Relaxed point defects in AsLaBa2Zr3O8 (P4/nmm)

Each is one defect in a periodic cell, named by the atoms that it adds and removes. Nearby atoms may have rearranged, and its site needn't be the most stable one. Unless it was free, the lattice is the bulk crystal's, which may come from another functional.

One interstitial H atom (As8Ba16HLa8O64Zr24, charge +1), loosely relaxed in r2SCAN:
121
Lattice="11.8591 0 0 0 11.8591 0 0 0 13.9885" pbc="T T T"
As 4.459 1.509 0.021
As 10.386 1.486 0.006
As 1.506 4.459 0.021
As 7.416 4.457 -0.001
As 10.384 7.413 0.009
As 1.486 10.386 0.004
As 7.412 10.385 0.011
La 1.47 1.464 0.936
La 7.454 1.513 0.949
La 1.508 7.458 0.949
La 7.405 7.401 0.968
H 3.542 3.541 1.874
O 3.158 3.158 2.683
O 8.691 0.196 2.786
O 2.734 0.262 2.784
Zr 4.522 1.349 2.816
Zr 10.378 1.474 2.807
O 0.262 2.732 2.782
O 6.136 2.727 2.781
O 8.943 3.002 2.832
Zr 7.405 4.438 2.799
Zr 1.349 4.521 2.816
O 2.725 6.137 2.779
O 8.682 6.126 2.791
Zr 4.438 7.405 2.8
Zr 10.35 7.436 2.801
O 0.196 8.692 2.788
O 6.127 8.682 2.789
O 3.002 8.943 2.832
O 8.93 8.93 2.838
Zr 7.436 10.349 2.802
Zr 1.474 10.377 2.806
O 5.855 5.855 2.861
O 11.746 5.858 2.918
O 5.859 11.747 2.917
O 11.795 11.795 2.869
O 4.372 1.545 4.864
Ba 7.436 1.482 4.947
O 10.37 1.5 4.888
O 1.545 4.371 4.864
O 7.424 4.43 4.887
Ba 10.323 4.444 4.915
Ba 4.454 4.455 4.894
Ba 1.483 7.435 4.947
O 4.43 7.424 4.887
Ba 7.404 7.404 4.941
O 10.353 7.447 4.888
Ba 4.445 10.322 4.914
O 1.499 10.369 4.887
O 7.446 10.352 4.888
Ba 10.377 10.378 4.889
Ba 1.46 1.461 4.965
O 0.055 0.055 6.995
O 5.974 0.051 6.963
Zr 4.442 1.481 7.006
Zr 10.376 1.482 7.017
O 8.837 2.908 7.024
O 5.872 3.013 6.981
O 11.8 3.021 6.984
Zr 1.48 4.442 7.005
Zr 7.406 4.444 7.013
O 3.013 5.872 6.981
O 8.946 5.872 6.983
O 0.051 5.974 6.963
O 5.975 5.975 6.999
Zr 4.444 7.406 7.012
Zr 10.374 7.413 7.004
O 2.907 8.837 7.024
O 8.836 8.836 7.045
O 5.873 8.945 6.984
O 11.807 8.948 6.988
Zr 1.482 10.376 7.016
Zr 7.413 10.374 7.005
O 3.021 11.8 6.982
O 8.948 11.806 6.988
O 2.901 2.902 7.057
O 4.467 1.465 9.109
O 10.39 1.477 9.114
Ba 4.446 4.448 9.067
O 1.465 4.468 9.109
O 7.408 4.455 9.11
Ba 10.379 4.451 9.078
O 4.453 7.407 9.109
O 10.403 7.394 9.111
O 1.477 10.391 9.113
Ba 4.451 10.379 9.077
O 7.396 10.404 9.111
Ba 10.377 10.377 9.081
Ba 1.484 1.486 9.165
Ba 7.412 1.482 9.159
Ba 1.482 7.413 9.159
Ba 7.414 7.416 9.16
Zr 4.451 1.484 11.202
Zr 10.381 1.485 11.21
O 5.863 3.038 11.169
O 11.798 3.034 11.183
O 3.053 3.053 11.17
O 8.986 3.053 11.174
Zr 1.482 4.452 11.202
Zr 7.425 4.451 11.203
O 5.844 5.845 11.182
O 11.771 5.838 11.206
O 3.039 5.862 11.172
O 8.966 5.866 11.172
Zr 4.45 7.427 11.203
Zr 10.381 7.416 11.207
O 3.053 8.986 11.173
O 5.866 8.966 11.17
O 8.983 8.983 11.17
O 11.796 8.963 11.178
Zr 1.483 10.381 11.21
Zr 7.415 10.381 11.207
O 3.034 11.798 11.182
O 5.837 11.771 11.205
O 8.964 11.795 11.182
O 11.77 11.771 11.194
La 4.476 4.475 12.918
La 10.385 4.459 12.995
La 4.453 10.392 12.991
La 10.382 10.379 12.994
As 4.454 7.418 13.987

One interstitial H atom (As8Ba16HLa8O64Zr24, charge -1), loosely relaxed in r2SCAN:
121
Lattice="11.8591 0 0 0 11.8591 0 0 0 13.9885" pbc="T T T"
As 10.366 1.49 0.039
As 1.5 4.491 0.032
As 4.45 7.41 0.008
As 10.369 7.411 0.01
As 1.506 10.318 0.031
La 7.397 1.484 1.101
La 1.472 7.411 1.093
La 7.408 7.412 1.064
H 2.402 1.45 1.451
Zr 4.143 1.472 2.602
O 5.957 0.077 2.759
O 8.797 0.088 2.837
Zr 10.45 1.484 2.771
O 5.962 2.887 2.761
O 8.796 2.876 2.832
Zr 1.464 4.359 2.773
Zr 7.362 4.406 2.789
O 0.075 6.011 2.814
O 2.858 6.012 2.832
O 5.994 6.012 2.831
O 8.799 6.008 2.841
Zr 4.409 7.412 2.807
Zr 10.374 7.413 2.801
O 0.07 8.819 2.819
O 2.852 8.802 2.822
O 5.993 8.811 2.833
O 8.796 8.814 2.834
Zr 7.361 10.417 2.79
Zr 1.464 10.464 2.77
O 11.818 2.99 3.072
O 11.826 11.84 3.064
O 2.986 3.054 3.183
O 2.996 11.751 3.199
Ba 4.449 4.425 4.826
Ba 10.35 4.444 4.814
Ba 4.454 10.388 4.842
Ba 10.351 10.384 4.81
Ba 1.455 1.482 4.909
O 4.499 1.488 4.912
Ba 7.338 1.482 4.863
O 10.298 1.485 4.93
O 7.383 4.43 4.901
O 1.418 4.543 4.934
Ba 1.464 7.411 4.9
O 4.44 7.418 4.908
Ba 7.4 7.412 4.91
O 10.385 7.413 4.908
O 1.409 10.269 4.932
O 7.379 10.389 4.901
Zr 4.43 1.483 6.922
O 2.929 0.011 7.012
Zr 10.357 1.482 6.969
O 2.965 2.987 6.999
Zr 7.404 4.445 6.995
Zr 1.466 4.452 6.966
O 5.91 5.918 7.037
O 8.866 5.948 7.026
Zr 4.436 7.411 6.997
Zr 10.368 7.411 7.002
O 8.902 8.912 7.013
Zr 1.464 10.371 6.964
Zr 7.403 10.38 6.997
O 11.826 11.839 7.021
O 8.855 0.022 7.06
O 0.006 2.945 7.053
O 5.946 2.945 7.07
O 8.896 2.981 7.056
O 11.831 5.922 7.078
O 2.932 5.958 7.061
O 0.012 8.859 7.099
O 2.97 8.905 7.051
O 5.943 8.873 7.059
O 5.907 11.842 7.056
Ba 4.449 4.451 9.031
Ba 4.445 10.378 9.043
Ba 10.361 10.37 9.046
Ba 1.483 1.483 9.106
O 4.38 1.489 9.128
Ba 7.404 1.483 9.059
O 1.501 4.408 9.149
Ba 10.369 4.448 9.061
O 7.428 4.452 9.124
Ba 1.476 7.411 9.072
O 4.427 7.407 9.129
Ba 7.407 7.412 9.123
O 10.359 7.41 9.134
O 7.434 10.38 9.123
O 10.404 1.463 9.154
O 1.478 10.425 9.15
O 5.763 3.139 11.146
O 5.858 11.775 11.116
Zr 4.511 1.483 11.173
Zr 10.344 1.481 11.214
O 8.969 3.027 11.18
Zr 1.485 4.494 11.201
Zr 7.417 4.47 11.201
O 3.142 5.75 11.2
O 9.009 5.82 11.195
O 5.928 5.925 11.165
O 11.805 5.868 11.168
Zr 4.475 7.408 11.2
Zr 10.35 7.416 11.21
O 8.905 8.899 11.162
O 3.046 8.978 11.168
O 5.837 8.989 11.184
O 11.697 9.069 11.198
Zr 1.483 10.332 11.201
Zr 7.425 10.352 11.202
O 9.082 11.686 11.219
O 0.097 0.087 11.384
O 2.881 2.874 11.379
O 11.833 3 11.356
O 2.984 11.847 11.383
La 4.474 4.46 13.027
La 10.371 4.456 13.039
La 4.474 10.36 13.01
La 10.38 10.374 13.058
La 1.605 1.474 13.262
As 4.646 1.481 13.913
As 7.427 4.469 13.986
As 7.425 10.363 13.986

One interstitial H atom (As8Ba16HLa8O64Zr24, atomic moments summing to 0.5 μB), relaxed in r2SCAN:
121
Lattice="11.8591 0 0 0 11.8591 0 0 0 13.9885" pbc="T T T"
As 10.356 1.485 0.029
As 7.401 4.443 0.009
As 1.488 4.454 0.025
As 4.437 7.416 0.007
As 10.362 7.411 0.012
As 1.497 10.371 0.024
As 7.397 10.375 0.011
H 3.08 1.439 0.987
La 7.404 1.485 1.12
La 1.469 7.414 1.082
La 7.403 7.406 1.055
O 5.996 0.083 2.82
O 8.804 0.091 2.822
Zr 4.315 1.479 2.78
Zr 10.46 1.482 2.774
O 5.995 2.879 2.827
O 8.804 2.872 2.817
Zr 1.472 4.36 2.777
Zr 7.393 4.425 2.808
O 0.08 6.011 2.81
O 2.862 6.009 2.822
O 5.999 6.011 2.832
O 8.806 6.005 2.836
Zr 4.413 7.411 2.805
Zr 10.383 7.411 2.804
O 0.077 8.814 2.816
O 2.859 8.807 2.814
O 5.995 8.815 2.84
O 8.801 8.812 2.828
Zr 7.393 10.396 2.809
Zr 1.473 10.462 2.777
O 2.981 3.013 3.105
O 11.825 2.989 3.074
O 2.99 11.796 3.119
O 11.833 11.842 3.065
Ba 4.435 4.448 4.836
Ba 10.363 4.444 4.83
Ba 4.439 10.372 4.841
Ba 10.363 10.38 4.826
Ba 1.461 1.481 4.904
O 4.505 1.484 4.916
Ba 7.394 1.48 4.907
O 10.293 1.483 4.929
O 7.406 4.444 4.911
O 1.454 4.529 4.93
Ba 1.466 7.411 4.904
O 4.43 7.413 4.909
Ba 7.402 7.412 4.92
O 10.371 7.412 4.91
O 1.451 10.289 4.93
O 7.407 10.378 4.912
O 2.939 0.009 7.03
Zr 4.431 1.482 6.962
Zr 10.359 1.481 6.974
O 2.966 2.981 7.011
O 11.854 2.954 7.039
Zr 1.465 4.449 6.971
Zr 7.399 4.447 7.007
O 5.907 5.92 7.034
Zr 4.432 7.412 7.001
Zr 10.363 7.411 7.007
O 8.891 8.904 7.042
Zr 1.464 10.373 6.971
Zr 7.398 10.377 7.006
O 5.908 11.848 7.048
O 11.828 11.842 7.016
O 8.858 0.018 7.071
O 5.937 2.947 7.062
O 8.886 2.974 7.063
O 8.867 5.944 7.054
O 11.834 5.924 7.063
O 2.933 5.951 7.07
O 0.002 8.87 7.073
O 2.961 8.9 7.06
O 5.931 8.879 7.053
Ba 4.441 4.455 9.042
Ba 4.438 10.373 9.05
Ba 1.46 1.481 9.063
O 4.413 1.488 9.138
Ba 7.393 1.483 9.075
O 7.396 4.44 9.136
Ba 10.355 4.454 9.061
Ba 1.461 7.411 9.073
O 4.428 7.409 9.132
Ba 7.401 7.413 9.132
O 10.378 7.414 9.14
O 7.398 10.395 9.137
Ba 10.349 10.366 9.052
O 10.399 1.472 9.155
O 1.472 4.417 9.151
O 1.455 10.404 9.151
Zr 4.478 1.484 11.181
Zr 10.297 1.48 11.203
O 8.961 3.039 11.177
O 5.74 3.128 11.201
Zr 1.464 4.512 11.196
Zr 7.397 4.469 11.215
O 3.113 5.762 11.204
O 8.975 5.833 11.194
O 11.765 5.846 11.188
O 5.897 5.913 11.178
Zr 4.461 7.409 11.195
Zr 10.329 7.415 11.215
O 8.886 8.903 11.167
O 3.032 8.981 11.177
O 5.819 8.988 11.196
O 11.674 9.072 11.218
Zr 1.462 10.315 11.2
Zr 7.403 10.353 11.212
O 9.054 11.692 11.214
O 5.816 11.771 11.188
O 2.939 0.003 11.348
O 2.854 2.876 11.342
O 0.08 0.097 11.367
O 11.846 2.963 11.382
La 4.456 4.494 13.028
La 10.351 4.457 13.049
La 4.449 10.338 13.007
La 1.474 1.481 13.052
La 10.359 10.369 13.066
As 4.534 1.489 13.981
